Relaxed structures: R-3m RbNdSe2(10-14) on P4mm BaTiO3(100)

2 cells of RbNdSe2(10-14) on 5 of BaTiO3(100), with [20-2-1] along [02-1]; the film is strained by +3.6% and −5.0% in the plane and +0.7% along its normal. The learned potential PET-MAD placed the film on the substrate, for up to three pairs of terminations. DFT then relaxed up to 6 Å on each side of the interface, with the rest of the substrate held and the rest of the film rigid, and the same atoms of each slab alone.

The interface (25 Ba, 12 Nd, 75 O, 12 Rb, 24 Se and 25 Ti atoms), relaxed in r2SCAN+rVV10:
173
Lattice="-7.9523 4.0379 0 -3.9762 -8.0758 0 0 0 50.4" pbc="T T F"
O -5.971 -6.108 6.731
O -9.947 -2.07 6.731
O -5.971 -2.07 6.731
O -1.995 -2.07 6.731
O -5.971 1.968 6.731
Ba -3.967 -8.055 6.777
Ba -7.943 -4.018 6.777
Ba -3.967 -4.018 6.777
Ba -7.943 0.02 6.777
Ba -3.966 0.02 6.777
O -3.985 -6.096 8.642
Ti -5.949 -6.001 8.624
O -9.943 -4.107 8.634
O -5.966 -4.107 8.634
O -7.961 -2.058 8.642
O -3.985 -2.058 8.642
Ti -9.925 -1.964 8.624
Ti -5.949 -1.964 8.624
Ti -1.972 -1.964 8.624
O -9.943 -0.069 8.634
O -5.966 -0.069 8.634
O -1.99 -0.069 8.634
O -7.961 1.98 8.642
O -3.985 1.98 8.642
Ti -5.949 2.074 8.624
Ba -3.973 -8.062 10.682
O -5.966 -6.103 10.671
Ba -7.949 -4.024 10.682
Ba -3.973 -4.024 10.682
O -9.943 -2.065 10.671
O -5.966 -2.065 10.671
O -1.99 -2.065 10.671
Ba -7.949 0.014 10.682
Ba -3.973 0.014 10.682
O -5.966 1.973 10.671
O -3.976 -6.101 12.642
Ti -5.964 -5.989 12.642
O -9.94 -4.123 12.642
O -5.964 -4.123 12.642
O -7.952 -2.064 12.642
O -3.976 -2.063 12.642
Ti -9.94 -1.951 12.642
Ti -5.964 -1.951 12.642
Ti -1.988 -1.951 12.642
O -9.94 -0.085 12.642
O -5.964 -0.085 12.642
O -1.988 -0.085 12.642
O -7.952 1.974 12.642
O -3.976 1.974 12.642
Ti -5.964 2.087 12.642
Ba -3.976 -8.063 14.63
O -5.964 -6.101 14.63
Ba -7.952 -4.025 14.63
Ba -3.976 -4.025 14.63
O -9.94 -2.064 14.63
O -5.964 -2.063 14.63
O -1.988 -2.063 14.63
Ba -7.952 0.013 14.63
Ba -3.976 0.013 14.63
O -5.964 1.974 14.63
O -3.976 -6.101 16.618
Ti -5.964 -5.989 16.618
O -9.94 -4.123 16.618
O -5.964 -4.123 16.618
O -7.952 -2.064 16.618
O -3.976 -2.063 16.618
Ti -9.94 -1.951 16.618
Ti -5.964 -1.951 16.618
Ti -1.988 -1.951 16.618
O -9.94 -0.085 16.618
O -5.964 -0.085 16.618
O -1.988 -0.085 16.618
O -7.952 1.974 16.618
O -3.976 1.974 16.618
Ti -5.964 2.087 16.618
Ba -3.976 -8.063 18.606
O -5.964 -6.101 18.606
Ba -7.952 -4.025 18.606
Ba -3.976 -4.025 18.606
O -9.94 -2.064 18.606
O -5.964 -2.063 18.606
O -1.988 -2.063 18.606
Ba -7.952 0.013 18.606
Ba -3.976 0.013 18.606
O -5.964 1.974 18.606
O -3.941 -2.073 20.549
Ti -2.059 -1.929 20.536
O -3.926 -6.103 20.607
Ti -6.048 -5.999 20.551
O -5.955 -4.152 20.594
O -9.921 -4.13 20.596
O -7.908 -2.077 20.609
Ti -6.003 -1.955 20.616
Ti -9.964 -1.936 20.609
O -9.903 -0.093 20.593
O -5.95 -0.1 20.628
O -1.976 -0.079 20.568
O -7.913 1.975 20.613
O -3.941 1.956 20.601
Ti -6.04 2.099 20.619
O -2.047 -2.025 22.484
Ba -3.972 -8.03 22.588
O -5.98 -6.132 22.59
Ba -3.963 -4.121 22.558
Ba -7.993 -4.036 22.641
O -5.868 -2.089 22.592
O -9.887 -2.03 22.627
O -5.945 2.05 22.631
Ba -7.895 -0.101 22.714
Ba -4.115 0.013 22.711
Ti -2.058 -2.097 24.289
Ti -6.079 -6.24 24.44
O -1.965 -3.926 24.446
O -8.029 2.104 24.352
O -5.83 -4.194 24.511
O -1.995 0.013 24.505
Ti -5.85 -2.43 24.597
O -3.906 -1.975 24.555
Ti -6.235 2.09 24.626
O -3.892 -6.085 24.676
O -7.856 -5.863 24.697
O -9.759 -3.886 24.737
O -7.62 -2.132 24.652
Ti -10.048 -2.004 24.66
O -6.004 0.318 24.923
Nd -8.213 -4.224 26.716
Se -9.229 -1.435 27.098
Se -6.907 2.66 27.164
Nd -6.314 -0.129 27.251
Se -5.562 -2.961 27.358
Rb -2.346 -2.204 27.445
Rb -4.334 -6.364 27.527
Se -3.517 0.948 27.538
Se -8.372 -4.108 30.003
Se -6.442 -0.085 30.211
Nd -5.719 -2.973 30.444
Nd -3.711 1.128 30.422
Rb -9.64 -0.994 30.49
Rb -7.618 3.092 30.491
Se -4.92 -5.842 30.714
Se -2.942 -1.835 30.687
Se -5.797 -2.93 33.402
Se -3.809 1.108 33.402
Nd -5.023 -5.801 33.631
Rb -8.997 -3.78 33.631
Nd -3.035 -1.763 33.631
Rb -7.009 0.258 33.631
Se -10.207 -0.596 33.858
Se -8.218 3.442 33.858
Se -5.085 -5.816 36.603
Se -3.097 -1.778 36.603
Nd -2.323 -4.649 36.833
Rb -6.297 -2.627 36.832
Nd -0.335 -0.611 36.833
Rb -4.309 1.411 36.832
Se -9.495 -3.481 37.06
Se -7.506 0.557 37.06
Se -2.328 -4.634 39.878
Se -0.34 -0.596 39.878
Rb -5.5 -5.538 40.099
Nd -9.532 -3.488 40.102
Rb -3.512 -1.5 40.099
Nd -7.544 0.55 40.102
Se -6.725 -2.382 40.215
Se -4.737 1.656 40.215
Se -9.432 -3.536 43.09
Nd -6.625 -2.433 43.121
Se -7.444 0.502 43.09
Nd -4.637 1.605 43.121
Se -5.979 -5.27 43.54
Rb -2.722 -4.41 43.494
Se -3.991 -1.233 43.54
Rb -0.734 -0.372 43.494

The strained slab of R-3m RbNdSe2(10-14) alone (12 Nd, 12 Rb and 24 Se atoms), relaxed in r2SCAN+rVV10:
48
Lattice="-7.9523 4.0379 0 -3.9762 -8.0758 0 0 0 30.24" pbc="T T F"
Rb -4.44 -6.16 6.899
Rb -2.452 -2.122 6.891
Se -9.105 -1.284 6.92
Se -7.117 2.754 6.921
Nd -8.48 -4.108 7.36
Se -5.692 -2.99 7.354
Nd -6.493 -0.07 7.36
Se -3.704 1.048 7.354
Se -8.401 -4.155 10.191
Se -6.413 -0.117 10.192
Nd -5.614 -3.035 10.307
Rb -9.653 -0.98 10.311
Nd -3.626 1.002 10.307
Rb -7.664 3.057 10.312
Se -4.892 -5.912 10.526
Se -2.903 -1.874 10.525
Se -5.698 -3.02 13.288
Se -3.71 1.018 13.288
Nd -4.923 -5.891 13.517
Rb -8.898 -3.869 13.517
Nd -2.936 -1.853 13.517
Rb -6.91 0.169 13.517
Se -10.107 -0.686 13.744
Se -8.119 3.352 13.744
Se -4.986 -5.905 16.489
Se -2.998 -1.867 16.489
Rb -6.197 -2.717 16.718
Nd -10.176 -0.7 16.719
Rb -4.209 1.321 16.718
Nd -8.188 3.338 16.719
Se -9.395 -3.571 16.946
Se -7.407 0.467 16.946
Se -10.181 -0.686 19.764
Se -8.193 3.352 19.764
Rb -5.401 -5.627 19.985
Nd -9.432 -3.577 19.988
Rb -3.413 -1.589 19.985
Nd -7.444 0.461 19.988
Se -6.626 -2.471 20.101
Se -4.638 1.567 20.101
Se -9.332 -3.626 22.976
Nd -6.526 -2.522 23.007
Se -7.344 0.412 22.976
Nd -4.538 1.516 23.007
Se -5.88 -5.36 23.426
Rb -2.623 -4.5 23.38
Se -3.892 -1.322 23.426
Rb -0.635 -0.462 23.38

The interface (25 Ba, 12 Nd, 75 O, 12 Rb, 24 Se and 25 Ti atoms), relaxed in r2SCAN+rVV10:
173
Lattice="-7.9523 4.0379 0 -3.9762 -8.0758 0 0 0 51.2" pbc="T T F"
O -3.88 -6.147 6.779
O -9.894 -4.188 6.801
O -5.917 -4.189 6.801
O -7.856 -2.109 6.779
O -3.88 -2.109 6.779
O -9.893 -0.151 6.801
O -5.917 -0.151 6.801
O -1.941 -0.151 6.801
O -7.856 1.929 6.779
O -3.88 1.929 6.779
Ti -6.04 -5.98 6.911
Ti -10.016 -1.942 6.911
Ti -6.04 -1.942 6.911
Ti -2.064 -1.942 6.911
Ti -6.04 2.096 6.911
Ba -7.971 -4.029 8.712
Ba -3.995 -4.029 8.712
Ba -7.971 0.009 8.712
Ba -3.995 0.009 8.712
Ba -0.019 0.009 8.712
O -5.942 -6.109 8.791
O -9.918 -2.072 8.791
O -5.942 -2.072 8.791
O -1.966 -2.072 8.791
O -5.942 1.966 8.791
O -3.928 -6.114 10.779
Ti -6.033 -5.975 10.797
O -9.921 -4.141 10.781
O -5.945 -4.141 10.781
O -7.904 -2.076 10.779
O -3.928 -2.076 10.779
Ti -10.009 -1.937 10.797
Ti -6.033 -1.937 10.797
Ti -2.057 -1.937 10.797
O -9.921 -0.103 10.781
O -5.945 -0.103 10.781
O -1.969 -0.103 10.781
O -7.904 1.962 10.779
O -3.928 1.962 10.779
Ti -6.033 2.101 10.797
Ba -3.976 -8.063 12.765
O -5.964 -6.101 12.765
Ba -7.952 -4.025 12.765
Ba -3.976 -4.025 12.765
O -9.94 -2.064 12.765
O -5.964 -2.063 12.765
O -1.988 -2.063 12.765
Ba -7.952 0.013 12.765
Ba -3.976 0.013 12.765
O -5.964 1.974 12.765
O -3.976 -6.101 14.753
Ti -5.964 -5.989 14.753
O -9.94 -4.123 14.753
O -5.964 -4.123 14.753
O -7.952 -2.064 14.753
O -3.976 -2.063 14.753
Ti -9.94 -1.951 14.753
Ti -5.964 -1.951 14.753
Ti -1.988 -1.951 14.753
O -9.94 -0.085 14.753
O -5.964 -0.085 14.753
O -1.988 -0.085 14.753
O -7.952 1.974 14.753
O -3.976 1.974 14.753
Ti -5.964 2.087 14.753
Ba -3.976 -8.063 16.741
O -5.964 -6.101 16.741
Ba -7.952 -4.025 16.741
Ba -3.976 -4.025 16.741
O -9.94 -2.064 16.741
O -5.964 -2.063 16.741
O -1.988 -2.063 16.741
Ba -7.952 0.013 16.741
Ba -3.976 0.013 16.741
O -5.964 1.974 16.741
O -3.976 -6.101 18.729
Ti -5.964 -5.989 18.729
O -9.94 -4.123 18.729
O -5.964 -4.123 18.729
O -7.952 -2.064 18.729
O -3.976 -2.063 18.729
Ti -9.94 -1.951 18.729
Ti -5.964 -1.951 18.729
Ti -1.988 -1.951 18.729
O -9.94 -0.085 18.729
O -5.964 -0.085 18.729
O -1.988 -0.085 18.729
O -7.952 1.974 18.729
O -3.976 1.974 18.729
Ti -5.964 2.087 18.729
O -5.964 -6.118 20.69
Ba -4.021 -4.056 20.707
Ba -11.891 -4.001 20.711
Ba -7.956 -4.024 20.712
O -5.938 -2.062 20.697
O -1.992 -2.059 20.741
O -9.939 -2.043 20.691
Ba -7.921 -0.034 20.711
Ba -4.003 0.05 20.71
O -5.994 1.965 20.692
Ti -1.994 -2.002 22.553
O -3.979 -6.083 22.687
O -9.944 -4.121 22.734
O -5.97 -4.089 22.744
O -7.951 -2.046 22.735
O -5.952 -0.066 22.713
O -3.971 1.986 22.727
Ti -5.947 -5.968 22.793
O -2 -4.045 22.828
O -3.916 -2.071 22.841
Ti -9.983 -1.968 22.787
Ti -5.989 -1.944 22.806
O -1.995 -0.138 22.816
O -8.027 1.954 22.835
Ti -5.932 2.04 22.796
O -5.927 -6.065 24.63
Ba -7.986 -4.003 24.641
O -9.989 -2.112 24.598
O -5.922 1.912 24.623
O -5.998 -2.023 24.653
Ba -8.001 -0.005 24.721
Ba -3.897 0.019 24.712
Ba -7.958 3.983 24.681
Ba -3.986 -3.967 24.757
O -2.053 -2.013 25.578
Nd -1.931 -2.059 27.765
Se -9.181 -0.94 27.826
Se -7.152 3.201 27.857
Rb -5.95 -0.046 28.098
Se -4.715 -3.273 28.198
Se -2.709 0.88 28.195
Nd -3.876 -6.133 28.349
Rb -7.93 -4.068 28.303
Se -1.967 -2.055 31.024
Se -3.927 -6.112 31.14
Nd -4.651 -3.166 31.236
Nd -2.72 0.763 31.23
Rb -8.662 -1.154 31.274
Rb -6.699 2.817 31.276
Se -7.413 -4.365 31.504
Se -5.457 -0.317 31.455
Se -4.59 -3.241 34.21
Se -2.601 0.797 34.21
Rb -3.378 -6.429 34.439
Nd -7.352 -4.408 34.44
Rb -1.389 -2.392 34.439
Nd -5.364 -0.37 34.44
Se -8.132 -1.537 34.666
Se -6.144 2.5 34.666
Se -7.29 -4.394 37.411
Se -5.301 -0.356 37.411
Rb -4.09 -3.544 37.641
Nd -8.064 -1.523 37.641
Rb -2.102 0.494 37.641
Nd -6.076 2.515 37.641
Se -10.832 -2.69 37.868
Se -8.844 1.348 37.868
Se -8.058 -1.537 40.686
Se -6.07 2.501 40.686
Rb -6.874 -4.672 40.907
Nd -10.795 -2.684 40.91
Rb -4.886 -0.634 40.907
Nd -8.807 1.354 40.91
Se -3.661 -3.789 41.024
Se -1.673 0.248 41.024
Nd -3.761 -3.739 43.929
Se -10.895 -2.635 43.898
Nd -1.773 0.299 43.929
Se -8.907 1.403 43.898
Se -6.395 -4.939 44.348
Rb -7.664 -1.761 44.303
Se -4.407 -0.901 44.348
Rb -5.676 2.276 44.303
